Relaxed surfaces of NaBaReTaO6 (P63mc)

Miller indices refer to the conventional cell with roughly a = 5.7 Å, c = 18.6 Å. A slab's termination, or an adsorbate's site, needn't be the most stable one. Unless it was free, the lattice is the bulk crystal's, which may come from another functional.

A (10-10) slab (16 Ba, 16 Na, 96 O, 16 Re and 16 Ta atoms), relaxed in r2SCAN:
160
Lattice="5.6933 0 0 0 18.6321 0 0 0 37.1025" pbc="T T F"
O 1.332 13.907 8.081
O 4.361 13.907 8.081
Re 0 12.646 8.784
Re 0 15.18 8.822
O 2.847 0.261 8.93
Na 0 18.568 9.114
O 1.379 16.48 9.389
O 4.314 16.48 9.389
O 1.441 11.442 9.532
O 4.252 11.442 9.532
Ba 2.847 14.046 10.234
Ta 2.847 17.539 10.196
Ba 2.847 2.353 10.314
O 0 13.885 10.26
O 0 2.253 10.39
Ta 2.847 10.495 10.497
O 0 6.836 10.571
Na 2.847 7.15 10.893
O 1.48 9.217 11.092
O 4.214 9.217 11.092
O 1.42 18.601 11.24
O 4.273 18.601 11.24
Ta 0 1.116 11.948
Ta 0 8.088 11.912
O 2.847 16.31 11.851
Ba 0 4.669 11.992
O 2.847 4.732 11.965
O 2.847 11.572 12.007
Ba 0 11.756 12.073
Na 0 16.385 12.132
O 1.428 2.309 12.751
O 4.265 2.309 12.751
O 1.479 13.98 12.803
O 4.214 13.98 12.803
O 1.42 7.118 12.913
O 4.274 7.118 12.913
Re 2.847 15.293 13.535
Na 2.847 18.525 13.497
Re 2.847 3.439 13.594
O 0 9.464 13.566
O 0 0.126 13.718
Re 2.847 5.944 13.662
Re 2.847 12.788 13.683
Na 2.847 9.106 13.831
O 1.451 4.667 14.396
O 4.242 4.667 14.396
O 1.405 16.433 14.35
O 4.288 16.433 14.35
O 1.402 11.653 14.507
O 4.291 11.653 14.507
Na 0 6.499 15.221
Ba 0 14.028 15.247
O 2.847 14.066 15.197
Ta 0 17.494 15.231
O 2.847 2.291 15.254
Ba 0 2.466 15.262
Ta 0 10.364 15.271
O 2.847 6.993 15.353
O 1.407 0.021 16.119
O 4.286 0.021 16.119
O 1.449 9.325 16.059
O 4.244 9.325 16.059
O 0 16.345 16.834
Ta 2.847 1.076 16.89
Ba 2.847 4.683 16.922
O 0 11.569 16.926
Ba 2.847 11.772 16.926
Na 2.847 15.808 16.899
O 0 4.72 16.978
Ta 2.847 8.147 16.955
O 1.444 2.312 17.689
O 4.249 2.312 17.689
O 1.375 13.993 17.749
O 4.318 13.993 17.749
O 1.436 7.096 17.791
O 4.257 7.096 17.791
Re 0 3.431 18.547
O 2.847 9.411 18.509
Re 0 15.271 18.516
Na 0 18.545 18.477
O 2.847 0.095 18.594
Re 0 5.955 18.587
Na 0 9.229 18.627
Re 0 12.747 18.557
O 1.437 16.412 19.313
O 4.257 16.412 19.313
O 1.375 4.677 19.355
O 4.318 4.677 19.355
O 1.444 11.628 19.415
O 4.249 11.628 19.415
O 0 14.036 20.125
Ta 2.847 17.463 20.148
O 0 2.253 20.177
Ba 2.847 2.456 20.178
Na 2.847 6.491 20.205
Ta 2.847 10.392 20.213
Ba 2.847 13.999 20.182
O 0 7.029 20.27
O 1.449 0.008 21.045
O 4.244 0.008 21.045
O 1.407 9.337 20.984
O 4.286 9.337 20.984
Ta 0 1.048 21.833
O 2.847 11.606 21.85
Ba 0 11.781 21.842
O 2.847 16.309 21.75
Ba 0 4.712 21.857
O 2.847 4.75 21.907
Ta 0 8.178 21.872
Na 0 15.814 21.883
O 1.402 2.337 22.596
O 4.291 2.337 22.596
O 1.451 13.983 22.708
O 4.242 13.983 22.708
O 1.405 7.117 22.753
O 4.288 7.117 22.753
Na 2.847 18.422 23.273
Re 2.847 3.472 23.421
O 0 9.442 23.385
Re 2.847 15.259 23.442
O 0 0.148 23.538
Re 2.847 12.755 23.509
Re 2.847 5.976 23.569
Na 2.847 9.209 23.606
O 1.42 16.433 24.19
O 4.274 16.433 24.19
O 1.479 4.663 24.301
O 4.214 4.663 24.301
O 1.428 11.625 24.352
O 4.265 11.625 24.352
Ba 0 2.44 25.031
Na 0 7.068 24.972
O 2.847 2.256 25.097
Ba 0 13.985 25.112
O 2.847 14.047 25.138
Ta 0 10.431 25.156
Ta 0 17.404 25.191
O 2.847 6.993 25.252
O 1.42 9.285 25.864
O 4.273 9.285 25.864
O 1.48 18.533 26.012
O 4.214 18.533 26.012
Na 2.847 16.465 26.21
O 0 16.151 26.533
Ta 2.847 1.179 26.606
O 0 11.569 26.714
O 0 4.569 26.844
Ba 2.847 11.668 26.79
Ba 2.847 4.729 26.87
Ta 2.847 8.223 26.908
O 1.441 2.126 27.572
O 4.252 2.126 27.572
O 1.379 7.164 27.715
O 4.314 7.164 27.715
Na 0 9.252 27.99
O 2.847 9.576 28.174
Re 0 3.33 28.32
Re 0 5.864 28.282
O 1.332 4.591 29.023
O 4.361 4.591 29.023

A (11-22) slab (16 Ba, 16 Na, 96 O, 16 Re and 16 Ta atoms, net moment 4 μB), relaxed in r2SCAN with the first 68 atoms held:
160
Lattice="9.8574 0 0 0 19.4825 0 0 0 28.058" pbc="T T F"
O 0.828 4.626 12.029
O 5.757 4.638 11.991
O 1.654 9.388 11.975
O 4.1 14.367 12.029
O 9.029 14.379 11.991
O 3.275 19.129 11.975
Na 8.206 0.217 12.149
Na 6.58 9.958 12.149
Re 4.927 0.714 12.301
Re 0.001 10.455 12.301
O 2.471 6.787 12.65
O 2.458 16.529 12.65
Ba 1.638 1.927 12.672
O 6.511 1.927 12.672
O 7.4 6.777 12.684
Ba 3.291 11.668 12.672
O 8.275 11.668 12.672
O 7.387 16.518 12.684
Re 4.924 3.128 13.039
Re 0.004 12.869 13.039
Ba 8.211 4.057 13.322
O 4.096 8.974 13.327
O 9.024 8.968 13.345
Ba 6.575 13.798 13.322
O 0.833 18.715 13.327
O 5.762 18.71 13.345
O 3.258 4.214 13.37
O 1.671 13.955 13.37
Ta 1.641 5.386 13.729
Ta 3.288 15.128 13.729
O 4.135 1.522 13.984
O 9.835 6.368 14.029
O 0.794 11.263 13.984
O 4.951 16.109 14.029
O 9.064 1.493 14.079
Na 4.93 6.504 14.07
O 5.723 11.234 14.079
Na 9.856 16.245 14.07
Ta 8.212 7.52 14.381
Ta 6.574 17.261 14.381
O 0.828 3.806 14.713
O 6.583 8.556 14.697
O 4.1 13.547 14.713
O 8.203 18.297 14.697
O 5.757 3.794 14.751
O 9.029 13.535 14.751
Na 1.651 9.126 14.871
Na 3.277 18.868 14.871
Re 4.93 9.623 15.023
Re 9.856 19.364 15.023
O 1.582 1.095 15.394
Ba 6.567 1.095 15.394
O 2.471 5.945 15.406
O 7.4 5.955 15.372
O 3.346 10.837 15.394
Ba 8.219 10.836 15.394
O 2.458 15.686 15.406
O 7.387 15.697 15.372
Re 9.853 2.296 15.761
Re 4.933 12.037 15.761
Ba 3.283 3.225 16.045
O 9.024 8.142 16.049
Ba 1.646 12.966 16.045
O 5.762 17.883 16.049
O 8.187 3.382 16.093
O 4.096 8.136 16.067
O 6.599 13.123 16.093
O 0.833 17.878 16.067
O 5.94 0.228 8.081
O 8.846 9.97 8.081
O 8.93 0.103 8.544
O 5.856 9.844 8.544
O 8.973 3.146 8.723
O 5.813 12.887 8.723
Na 4.75 7.83 8.913
Na 0.178 17.572 8.913
Ta 7.64 9.456 9.317
Ta 7.146 19.197 9.317
Ba 6.342 3.083 9.372
O 5.53 5.492 9.442
Na 1.085 9.367 9.369
Ba 8.444 12.824 9.372
O 9.256 15.234 9.442
Na 3.844 19.108 9.369
Re 9.761 1.518 9.724
Re 5.025 11.259 9.724
O 7.26 7.635 9.818
O 7.526 17.376 9.818
O 1.363 2.694 9.934
O 3.566 12.435 9.934
O 2.608 7.582 9.991
O 2.321 17.323 9.991
O 7.869 1.274 10.311
Re 9.65 3.908 10.343
O 6.917 11.015 10.311
Re 5.136 13.649 10.343
O 0.836 0.124 10.594
Ba 3.133 4.961 10.55
O 8.206 5.077 10.633
O 4.093 9.865 10.594
Ba 1.796 14.703 10.55
O 6.58 14.819 10.633
O 9.024 9.55 10.726
O 5.762 19.291 10.726
Ta 6.451 6.196 10.969
Ta 8.335 15.938 10.969
O 4.204 2.351 11.277
O 0.725 12.092 11.277
O 4.937 7.269 11.409
O 9.849 17.01 11.409
Na 9.573 7.285 11.571
Ta 3.213 8.301 11.644
Na 5.213 17.027 11.571
Ta 1.716 18.042 11.644
Ta 6.64 4.583 16.472
Ta 8.146 14.324 16.472
O 4.963 5.574 16.639
O 9.823 15.315 16.639
O 9.059 0.729 16.745
O 5.727 10.471 16.745
O 4.302 0.797 16.793
Na 0.097 5.574 16.775
O 0.627 10.538 16.793
Na 4.832 15.315 16.775
Ta 3.428 6.601 17.197
Ta 1.501 16.342 17.197
O 0.884 3.076 17.41
O 4.045 12.817 17.41
O 1.479 7.559 17.527
O 3.45 17.3 17.527
O 5.758 2.965 17.588
Re 0.18 8.87 17.608
O 9.028 12.706 17.588
Re 4.748 18.611 17.608
Na 6.478 7.4 17.79
Na 8.308 17.141 17.79
O 7.414 5.209 18.031
O 7.372 14.95 18.031
O 2.701 4.999 18.065
O 2.227 14.741 18.065
O 6.187 0.266 18.183
O 8.599 10.007 18.183
Ba 1.311 0.123 18.355
Ba 3.618 9.865 18.355
Re 4.636 1.775 18.574
O 4.219 7.417 18.634
Re 0.293 11.516 18.574
O 0.71 17.159 18.634
O 3.825 0.067 19.074
Ba 8.172 2.983 19.113
Ta 1.581 3.665 19.093
O 1.104 9.808 19.074
Ba 6.614 12.724 19.113
Ta 3.348 13.406 19.093
O 3.647 2.833 19.587
O 0.262 4.765 19.575
O 1.282 12.575 19.587
O 4.667 14.507 19.575
O 0.877 2.129 19.892
O 4.051 11.87 19.892
